Relaxed structures from a DFT study of an adlayer of CH3C on Si-terminated tetragonal WSi2(112)

They can include metastable forms and reference structures, such as a clean host or a free molecule. Learned potentials proposed many of the starting structures, and made any amorphous part.

A slab (C24H36Si60W24), relaxed in rev-vdW-DF2 with the first 48 atoms held:
144
Lattice="12.8777 0 0 -3.2607 9.6582 0 0 0 25" pbc="T T F"
Si 3.079 3.092 6
Si 9.518 3.092 6
Si -0.154 6.311 6
Si 6.285 6.311 6
Si 3.051 9.531 6
Si 9.49 9.531 6
Si 5.51 2.3 6.67
Si 11.949 2.3 6.67
Si 2.276 5.519 6.67
Si 8.715 5.519 6.67
Si -0.957 8.739 6.67
Si 5.482 8.739 6.67
W 1.479 1.485 7.322
W 7.918 1.485 7.322
W 4.685 4.705 7.322
W 11.124 4.705 7.322
W 1.451 7.924 7.322
W 7.89 7.924 7.322
Si 3.887 0.671 7.973
Si 10.326 0.671 7.973
Si 0.654 3.89 7.973
Si 7.093 3.89 7.973
Si 3.86 7.109 7.973
Si 10.299 7.109 7.973
Si 3.085 3.098 8.643
Si 9.524 3.098 8.643
Si -0.148 6.317 8.643
Si 6.29 6.317 8.643
Si 3.057 9.537 8.643
Si 9.496 9.537 8.643
W 5.493 2.283 9.294
W 11.932 2.283 9.294
W 2.26 5.503 9.294
W 8.699 5.503 9.294
W -0.973 8.722 9.294
W 5.465 8.722 9.294
Si 1.462 1.468 9.946
Si 7.901 1.468 9.946
Si 4.668 4.688 9.946
Si 11.107 4.688 9.946
Si 1.435 7.907 9.946
Si 7.874 7.907 9.946
Si 3.893 0.676 10.616
Si 10.332 0.676 10.616
Si 0.66 3.896 10.616
Si 7.099 3.896 10.616
Si 3.866 7.115 10.616
Si 10.304 7.115 10.616
W 6.286 6.315 11.187
W -0.162 6.275 11.317
W 3.076 9.561 11.286
W 9.52 9.564 11.305
W 3.082 3.09 11.363
W 9.478 3.082 11.437
Si 5.496 2.314 11.938
Si 11.964 2.309 11.877
Si 2.247 5.473 11.991
Si 8.602 5.504 11.991
Si -0.971 8.718 11.952
Si 5.492 8.682 11.953
Si 4.675 4.777 12.391
Si 1.5 7.964 12.483
Si 7.913 7.972 12.471
Si 10.92 4.719 12.681
Si 7.961 1.398 12.754
Si 1.589 1.469 12.811
W 3.956 0.599 13.14
W 3.861 7.095 13.114
W 10.256 7.151 13.133
W 10.393 0.59 13.158
W 0.737 3.923 13.304
W 6.999 3.946 13.355
Si 12.694 0.007 13.934
Si 2.961 9.541 13.914
Si -0.464 6.097 13.959
Si 11.806 2.413 14.268
Si 9.314 3.208 14.258
Si 5.392 2.255 14.398
Si 5.539 5.852 14.426
C 7.163 1.811 14.502
C 0.659 1.859 14.501
Si 3.235 3.46 14.55
C -1.137 4.332 14.462
Si 8.218 6.165 14.485
Si 5.815 8.482 14.467
Si -0.61 8.6 14.487
Si 2.019 6.215 14.605
C 5.165 4.094 14.946
C -2.415 8.494 14.963
C 4.016 8.458 14.965
C 10.293 1.868 15.098
C 3.816 1.749 15.157
C 8.523 4.536 15.233
C 0.413 7.125 15.263
C 2.089 4.584 15.414
C 6.697 6.997 15.38
C -1.454 4.635 15.931
H 8.211 0.668 16.002
C 7.505 1.494 15.955
C 0.914 1.785 16.002
H 10.722 5.471 16.014
H 1.907 2.096 16.289
C 9.906 8.127 16.338
H 0.776 0.767 16.379
H 10.988 3.774 16.449
C 3.593 8.029 16.365
H 8.837 8.362 16.4
H 4.672 0.333 16.539
C 3.799 1.005 16.485
H 6.609 1.156 16.505
C 10.476 1.312 16.509
H 7.917 2.335 16.504
H 0.205 2.426 16.549
C 5.24 4.002 16.505
H -0.539 4.908 16.457
H 2.504 8.075 16.503
H 2.916 0.36 16.636
H 11.428 0.763 16.571
H 3.899 6.99 16.591
H 10.01 7.058 16.582
H 9.705 0.593 16.819
C 8.477 4.408 16.763
C 0.191 7.157 16.789
H 5.859 3.178 16.884
H 4.239 3.864 16.926
C 1.903 4.397 16.929
H 5.623 4.938 16.934
C 6.741 7.231 16.907
H 9.043 3.548 17.143
H -0.867 7.12 17.071
H 7.475 4.355 17.196
H 8.965 5.287 17.216
H 0.595 8.092 17.209
H 6.997 8.275 17.15
H -2.48 8.677 17.163
H 4.033 8.671 17.151
H 10.508 2.088 17.296
H 2.402 3.502 17.324
H 0.867 4.327 17.288
H 0.694 6.347 17.321
H 3.852 1.675 17.365
H 2.37 5.251 17.448
H 7.48 6.606 17.421
H 5.77 7.04 17.385

A slab (C24H36Si60W24), relaxed in rev-vdW-DF2 with the first 48 atoms held:
144
Lattice="12.8777 0 0 -3.2607 9.6582 0 0 0 25" pbc="T T F"
Si 3.079 3.092 6
Si 9.518 3.092 6
Si -0.154 6.311 6
Si 6.285 6.311 6
Si 3.051 9.531 6
Si 9.49 9.531 6
Si 5.51 2.3 6.67
Si 11.949 2.3 6.67
Si 2.276 5.519 6.67
Si 8.715 5.519 6.67
Si -0.957 8.739 6.67
Si 5.482 8.739 6.67
W 1.479 1.485 7.322
W 7.918 1.485 7.322
W 4.685 4.705 7.322
W 11.124 4.705 7.322
W 1.451 7.924 7.322
W 7.89 7.924 7.322
Si 3.887 0.671 7.973
Si 10.326 0.671 7.973
Si 0.654 3.89 7.973
Si 7.093 3.89 7.973
Si 3.86 7.109 7.973
Si 10.299 7.109 7.973
Si 3.085 3.098 8.643
Si 9.524 3.098 8.643
Si -0.148 6.317 8.643
Si 6.29 6.317 8.643
Si 3.057 9.537 8.643
Si 9.496 9.537 8.643
W 5.493 2.283 9.294
W 11.932 2.283 9.294
W 2.26 5.503 9.294
W 8.699 5.503 9.294
W -0.973 8.722 9.294
W 5.465 8.722 9.294
Si 1.462 1.468 9.946
Si 7.901 1.468 9.946
Si 4.668 4.688 9.946
Si 11.107 4.688 9.946
Si 1.435 7.907 9.946
Si 7.874 7.907 9.946
Si 3.893 0.676 10.616
Si 10.332 0.676 10.616
Si 0.66 3.896 10.616
Si 7.099 3.896 10.616
Si 3.866 7.115 10.616
Si 10.304 7.115 10.616
W 6.286 6.315 11.187
W -0.162 6.274 11.317
W 3.076 9.561 11.286
W 9.52 9.564 11.305
W 3.082 3.089 11.361
W 9.478 3.082 11.437
Si 5.496 2.314 11.938
Si 11.965 2.309 11.877
Si 2.248 5.473 11.991
Si 8.602 5.504 11.991
Si -0.971 8.718 11.952
Si 5.492 8.682 11.953
Si 4.675 4.777 12.391
Si 1.5 7.964 12.482
Si 7.913 7.972 12.471
Si 10.919 4.719 12.682
Si 7.961 1.398 12.755
Si 1.589 1.469 12.811
W 3.956 0.599 13.139
W 3.861 7.094 13.114
W 10.256 7.152 13.133
W 10.393 0.591 13.157
W 0.739 3.922 13.305
W 6.999 3.946 13.355
Si 12.694 0.007 13.935
Si 2.961 9.54 13.916
Si -0.462 6.097 13.958
Si 11.807 2.414 14.267
Si 9.313 3.208 14.258
Si 5.392 2.255 14.397
Si 5.54 5.853 14.426
C 7.162 1.81 14.502
C 0.659 1.859 14.502
C -1.136 4.334 14.462
Si 8.218 6.166 14.485
Si 5.816 8.482 14.467
Si -0.609 8.6 14.487
Si 3.234 3.459 14.552
Si 2.02 6.214 14.605
C 5.164 4.095 14.946
C -2.414 8.493 14.963
C 4.017 8.457 14.965
C 10.294 1.868 15.098
C 3.817 1.749 15.158
C 8.524 4.537 15.233
C 0.414 7.125 15.262
C 2.09 4.585 15.418
C 6.698 6.998 15.38
C -1.453 4.635 15.931
H 8.209 0.668 16.005
C 7.504 1.494 15.957
C 0.914 1.785 16.003
H 10.724 5.471 16.015
H 1.908 2.094 16.29
C 9.908 8.127 16.339
H 0.776 0.768 16.381
H 10.988 3.774 16.448
C 3.595 8.026 16.365
H 8.839 8.364 16.402
H 4.672 0.329 16.536
C 3.8 1.002 16.485
H 6.608 1.156 16.506
C 10.475 1.312 16.509
H 7.916 2.335 16.506
C 5.24 4.002 16.504
H -0.538 4.907 16.457
H 2.506 8.071 16.504
H 2.916 0.358 16.635
H 11.43 0.768 16.573
H 0.206 2.428 16.55
H 3.903 6.988 16.59
H 10.01 7.058 16.582
H 9.707 0.589 16.816
C 8.477 4.41 16.764
C 0.191 7.156 16.789
H 5.867 3.182 16.881
H 4.24 3.854 16.926
C 1.904 4.397 16.933
H 5.615 4.939 16.936
C 6.743 7.232 16.908
H 9.041 3.548 17.144
H -0.867 7.121 17.071
H 7.475 4.36 17.197
H 8.967 5.287 17.216
H 0.597 8.09 17.21
H 6.998 8.275 17.15
H -2.477 8.676 17.163
H 4.035 8.669 17.151
H 10.501 2.088 17.296
H 2.402 3.502 17.328
H 0.868 4.328 17.292
H 0.693 6.345 17.32
H 3.855 1.67 17.365
H 7.482 6.607 17.421
H 5.772 7.041 17.386
H 2.372 5.251 17.453
